Relaxed structures from a DFT study of BH2OC(CH3)(CHC(CH3)(O)) adsorbed on Ni(111)

They can include metastable forms and reference structures, such as a clean host or a free molecule. Learned potentials proposed many of the starting structures, and made any amorphous part.

A slab (BC5H9Ni64O2, net moment 38.3 μB), relaxed in rev-vdW-DF2 with the first 32 atoms held:
81
Lattice="9.8909 0 0 -4.9455 8.5658 0 0 0 22.5" pbc="T T F"
Ni 0 0 6
Ni 2.473 0 6
Ni 4.946 0 6
Ni 7.418 0 6
Ni -1.236 2.141 6
Ni 1.236 2.141 6
Ni 3.709 2.141 6
Ni 6.182 2.141 6
Ni -2.473 4.283 6
Ni 0 4.283 6
Ni 2.473 4.283 6
Ni 4.946 4.283 6
Ni -3.709 6.424 6
Ni -1.236 6.424 6
Ni 1.236 6.424 6
Ni 3.709 6.424 6
Ni 0 1.428 8.019
Ni 2.473 1.428 8.019
Ni 4.946 1.428 8.019
Ni 7.418 1.428 8.019
Ni -1.236 3.569 8.019
Ni 1.236 3.569 8.019
Ni 3.709 3.569 8.019
Ni 6.182 3.569 8.019
Ni -2.473 5.71 8.019
Ni 0 5.71 8.019
Ni 2.473 5.71 8.019
Ni 4.946 5.71 8.019
Ni -3.709 7.852 8.019
Ni -1.236 7.852 8.019
Ni 1.236 7.852 8.019
Ni 3.709 7.852 8.019
Ni 3.71 0.708 10.02
Ni 6.166 0.695 10.047
Ni 8.657 0.705 10.02
Ni 7.428 2.85 10.011
Ni 0.006 2.86 10.02
Ni 2.469 2.863 10.015
Ni 4.95 2.857 10.01
Ni -1.225 5.009 10.029
Ni 3.712 4.999 10.023
Ni 6.188 4.998 10.014
Ni 4.941 7.132 10.03
Ni 1.259 0.696 10.051
Ni 1.249 5.012 10.07
Ni -2.45 7.13 10.05
Ni 0.012 7.128 10.068
Ni 2.467 7.12 10.081
Ni 0.005 0.013 12.014
Ni 7.434 0.043 12.014
Ni -1.229 2.14 12.021
Ni 1.221 2.141 12.008
Ni 3.722 2.185 11.974
Ni 6.209 2.162 12.006
Ni -0.01 4.244 12.013
Ni 5.003 4.267 12.008
Ni 7.425 4.258 12.001
Ni 6.184 6.415 11.989
Ni 2.465 0.036 12.09
Ni 4.941 0.076 12.064
Ni 2.482 4.244 12.067
Ni -1.234 6.358 12.14
Ni 3.74 6.443 12.1
Ni 1.246 6.481 12.274
H 2.948 4.13 13.566
B 2.715 5.508 13.576
H 3.965 6.157 13.617
O -1.307 8.393 13.664
C -1.4 7.088 14.012
C -0.198 6.279 14.059
C 1.144 6.801 14.268
H -0.335 5.258 14.434
H -3.498 7.166 14.52
H 5.673 0.351 14.632
H 2.457 8.459 14.687
O 2.034 5.819 14.768
C -2.564 6.722 14.897
C 1.432 8.13 14.92
H -2.684 5.632 14.97
H -2.378 7.126 15.909
H 1.375 7.972 16.013

A slab (BC5H9Ni64O2, net moment 38.3 μB), relaxed in rev-vdW-DF2 with the first 32 atoms held:
81
Lattice="9.8909 0 0 -4.9455 8.5658 0 0 0 22.5" pbc="T T F"
Ni 0 0 6
Ni 2.473 0 6
Ni 4.946 0 6
Ni 7.418 0 6
Ni -1.236 2.141 6
Ni 1.236 2.141 6
Ni 3.709 2.141 6
Ni 6.182 2.141 6
Ni -2.473 4.283 6
Ni 0 4.283 6
Ni 2.473 4.283 6
Ni 4.946 4.283 6
Ni -3.709 6.424 6
Ni -1.236 6.424 6
Ni 1.236 6.424 6
Ni 3.709 6.424 6
Ni 0 1.428 8.019
Ni 2.473 1.428 8.019
Ni 4.946 1.428 8.019
Ni 7.418 1.428 8.019
Ni -1.236 3.569 8.019
Ni 1.236 3.569 8.019
Ni 3.709 3.569 8.019
Ni 6.182 3.569 8.019
Ni -2.473 5.71 8.019
Ni 0 5.71 8.019
Ni 2.473 5.71 8.019
Ni 4.946 5.71 8.019
Ni -3.709 7.852 8.019
Ni -1.236 7.852 8.019
Ni 1.236 7.852 8.019
Ni 3.709 7.852 8.019
Ni 1.246 0.704 10.017
Ni 3.714 0.707 10.016
Ni 8.663 0.702 10.013
Ni 0.008 2.859 10.013
Ni 2.474 2.871 10.047
Ni 4.952 2.856 10.04
Ni 7.422 2.856 10.033
Ni -1.228 5.001 10.015
Ni 1.252 5.003 10.03
Ni 6.185 4.984 10.03
Ni -2.455 7.119 10.036
Ni 2.48 7.133 10.016
Ni 4.962 7.118 10.031
Ni 6.185 0.732 10.058
Ni 3.718 4.971 10.098
Ni 0 7.126 10.05
Ni 4.923 0.007 12.012
Ni 7.439 0.02 12.008
Ni -1.206 2.088 11.986
Ni 1.233 2.091 12.012
Ni 3.666 2.103 12.003
Ni -2.411 4.246 12.035
Ni 0.009 4.235 11.999
Ni -3.708 6.425 12.028
Ni 3.739 6.446 12.012
Ni -4.932 8.549 12.022
Ni -2.472 8.553 12.013
Ni 6.15 2.124 12.115
Ni 4.916 4.269 12.111
Ni 1.266 6.489 12.051
Ni 2.446 4.258 12.176
Ni -1.225 6.41 12.169
B 1.15 5.192 13.561
H 1.484 6.492 13.637
O 5.792 3.436 13.697
H 2.127 4.443 13.911
C -2.476 5.225 13.866
C 7.069 3.806 13.962
C -1.16 5.838 14.075
H -3.327 5.91 14.067
O -0.084 4.9 14.222
H 7.546 1.816 14.616
C 7.789 2.854 14.884
H -1.018 3 14.877
H -0.118 7.537 14.931
H -1.891 7.684 14.918
C -1.057 6.982 15.056
H 7.419 3.038 15.91
H -1.095 6.581 16.086

A slab (BC5H9Ni64O2, net moment 38.2 μB), relaxed in rev-vdW-DF2 with the first 32 atoms held:
81
Lattice="9.8909 0 0 -4.9455 8.5658 0 0 0 22.5" pbc="T T F"
Ni 0 0 6
Ni 2.473 0 6
Ni 4.946 0 6
Ni 7.418 0 6
Ni -1.236 2.141 6
Ni 1.236 2.141 6
Ni 3.709 2.141 6
Ni 6.182 2.141 6
Ni -2.473 4.283 6
Ni 0 4.283 6
Ni 2.473 4.283 6
Ni 4.946 4.283 6
Ni -3.709 6.424 6
Ni -1.236 6.424 6
Ni 1.236 6.424 6
Ni 3.709 6.424 6
Ni 0 1.428 8.019
Ni 2.473 1.428 8.019
Ni 4.946 1.428 8.019
Ni 7.418 1.428 8.019
Ni -1.236 3.569 8.019
Ni 1.236 3.569 8.019
Ni 3.709 3.569 8.019
Ni 6.182 3.569 8.019
Ni -2.473 5.71 8.019
Ni 0 5.71 8.019
Ni 2.473 5.71 8.019
Ni 4.946 5.71 8.019
Ni -3.709 7.852 8.019
Ni -1.236 7.852 8.019
Ni 1.236 7.852 8.019
Ni 3.709 7.852 8.019
Ni 1.259 0.705 10.032
Ni 3.708 0.713 10.029
Ni 6.181 0.703 10.021
Ni 8.666 0.708 10.016
Ni 0.024 2.848 10.031
Ni 4.936 2.842 10.036
Ni 2.477 2.857 10.037
Ni 7.429 2.851 10.013
Ni -1.22 4.994 10.012
Ni 3.702 4.986 10.043
Ni 6.19 4.994 10.02
Ni 0.007 7.128 10.033
Ni 2.465 7.128 10.048
Ni 4.954 7.131 10.016
Ni 1.263 5.003 10.096
Ni -2.455 7.149 10.052
Ni 4.982 0.04 12.018
Ni 7.458 0.023 12.014
Ni -1.228 2.131 12.019
Ni 1.213 2.123 12.031
Ni 6.228 2.15 11.998
Ni -0.002 4.242 12.006
Ni 4.993 4.304 12.005
Ni 7.422 4.255 12.005
Ni -1.26 6.364 12.047
Ni 3.733 6.445 12.013
Ni 6.173 6.426 12.006
Ni 4.945 8.553 12.004
Ni 3.749 2.165 12.086
Ni 2.498 4.295 12.153
Ni 1.259 6.464 12.162
Ni -2.455 8.554 12.151
H -1.111 6.145 13.631
B -0.175 7.1 13.559
C 2.719 1.523 13.827
H 0.969 6.654 13.907
H 1.653 1.791 14.02
O 3.01 3.888 13.952
C 2.986 0.108 14.068
C 3.582 2.7 14.061
O -0.577 8.318 14.202
H 5.365 1.725 14.847
H 5.432 3.52 14.758
H -2.77 6.846 14.918
H -3.893 8.227 14.912
C 4.79 2.65 14.961
C -2.842 7.935 15.045
H 4.441 2.721 16.008
H -2.528 8.189 16.075

A slab (BC5H9Ni64O2, net moment 38.5 μB), relaxed in rev-vdW-DF2 with the first 32 atoms held:
81
Lattice="9.8909 0 0 -4.9455 8.5658 0 0 0 22.5" pbc="T T F"
Ni 0 0 6
Ni 2.473 0 6
Ni 4.946 0 6
Ni 7.418 0 6
Ni -1.236 2.141 6
Ni 1.236 2.141 6
Ni 3.709 2.141 6
Ni 6.182 2.141 6
Ni -2.473 4.283 6
Ni 0 4.283 6
Ni 2.473 4.283 6
Ni 4.946 4.283 6
Ni -3.709 6.424 6
Ni -1.236 6.424 6
Ni 1.236 6.424 6
Ni 3.709 6.424 6
Ni 0 1.428 8.019
Ni 2.473 1.428 8.019
Ni 4.946 1.428 8.019
Ni 7.418 1.428 8.019
Ni -1.236 3.569 8.019
Ni 1.236 3.569 8.019
Ni 3.709 3.569 8.019
Ni 6.182 3.569 8.019
Ni -2.473 5.71 8.019
Ni 0 5.71 8.019
Ni 2.473 5.71 8.019
Ni 4.946 5.71 8.019
Ni -3.709 7.852 8.019
Ni -1.236 7.852 8.019
Ni 1.236 7.852 8.019
Ni 3.709 7.852 8.019
Ni 1.227 0.704 10.034
Ni 3.717 0.71 10.014
Ni 6.204 0.706 10.041
Ni 0.007 2.862 10.038
Ni 2.483 2.854 10.011
Ni 4.949 2.858 10.019
Ni 7.424 2.852 10.015
Ni -1.218 4.986 10.046
Ni 1.246 4.988 10.032
Ni 6.183 5 10.018
Ni -2.474 7.132 10.017
Ni 0.014 7.128 10.029
Ni 8.663 0.699 10.052
Ni 3.71 5.013 10.051
Ni 2.479 7.142 10.051
Ni 4.931 7.144 10.073
Ni 4.938 0.016 12.004
Ni 1.264 2.114 11.98
Ni 3.741 2.116 12.01
Ni -1.252 2.171 11.987
Ni 6.178 2.162 12.012
Ni 2.533 4.225 12.044
Ni 4.973 4.289 12.015
Ni 7.407 4.288 12.021
Ni -1.268 6.437 12.01
Ni 1.199 6.444 12.033
Ni 6.185 6.406 12.018
Ni -2.437 8.555 12.004
Ni 7.415 0.043 12.137
Ni -0.023 4.285 12.131
Ni -4.882 8.56 12.133
Ni 3.663 6.447 12.181
B 1.379 4.869 13.537
H 2.396 4.022 13.648
H 0.251 4.343 13.846
C 2.914 6.757 14.011
O -0.035 0.413 14.053
O 1.595 6.139 14.129
C 2.645 8.214 14.118
C 8.633 0.599 14.398
H 1.669 8.448 14.562
H 4.04 5.075 14.826
H 4.862 6.652 14.942
H -0.927 2.646 14.988
C 3.89 6.147 15.006
H 7.264 2.087 15.182
C 8.321 1.797 15.254
H 3.482 6.283 16.026
H 8.534 1.525 16.303

A slab (BC5H9Ni64O2, net moment 38 μB), relaxed in rev-vdW-DF2 with the first 32 atoms held:
81
Lattice="9.8909 0 0 -4.9455 8.5658 0 0 0 22.5" pbc="T T F"
Ni 0 0 6
Ni 2.473 0 6
Ni 4.946 0 6
Ni 7.418 0 6
Ni -1.236 2.141 6
Ni 1.236 2.141 6
Ni 3.709 2.141 6
Ni 6.182 2.141 6
Ni -2.473 4.283 6
Ni 0 4.283 6
Ni 2.473 4.283 6
Ni 4.946 4.283 6
Ni -3.709 6.424 6
Ni -1.236 6.424 6
Ni 1.236 6.424 6
Ni 3.709 6.424 6
Ni 0 1.428 8.019
Ni 2.473 1.428 8.019
Ni 4.946 1.428 8.019
Ni 7.418 1.428 8.019
Ni -1.236 3.569 8.019
Ni 1.236 3.569 8.019
Ni 3.709 3.569 8.019
Ni 6.182 3.569 8.019
Ni -2.473 5.71 8.019
Ni 0 5.71 8.019
Ni 2.473 5.71 8.019
Ni 4.946 5.71 8.019
Ni -3.709 7.852 8.019
Ni -1.236 7.852 8.019
Ni 1.236 7.852 8.019
Ni 3.709 7.852 8.019
Ni 1.246 0.723 10.031
Ni 3.717 0.709 10.007
Ni 6.191 0.713 10.015
Ni 8.664 0.716 10.022
Ni 0.017 2.849 10.041
Ni 4.938 2.854 10.049
Ni -1.241 4.984 10.036
Ni 1.255 4.98 10.047
Ni 3.706 4.984 10.034
Ni 6.173 4.988 10.036
Ni -2.477 7.137 10.028
Ni 0.012 7.131 10.009
Ni 2.498 7.126 10.03
Ni 4.964 7.129 10.046
Ni 2.479 2.86 10.062
Ni 7.42 2.875 10.052
Ni 9.881 0.005 12.008
Ni 6.207 2.1 12.006
Ni 8.638 2.146 12.024
Ni -0.013 4.292 12.013
Ni -1.183 6.437 11.988
Ni 1.234 6.435 12.001
Ni 3.715 6.433 12.042
Ni -2.453 8.533 11.999
Ni 0.034 8.543 12.014
Ni 2.485 8.562 12.015
Ni 1.189 2.139 12.111
Ni 3.736 2.069 12.064
Ni 4.901 4.214 12.086
Ni 7.41 4.293 12.126
Ni -3.666 6.446 12.069
Ni 2.454 4.309 12.233
H 3.502 1.519 13.507
B 2.506 2.562 13.556
H 1.311 1.896 13.673
O 6.502 5.329 13.68
C 4.106 5.188 13.83
H 4.151 6.312 13.901
C 5.424 4.57 13.998
C 2.795 4.647 14.206
H 1.846 6.571 14.561
H 6.642 2.953 14.697
O 2.744 3.333 14.715
H 0.808 5.149 14.881
C 1.833 5.541 14.948
C 5.724 3.482 14.992
H 4.899 2.773 15.099
H 5.905 3.957 15.973
H 2.126 5.556 16.015
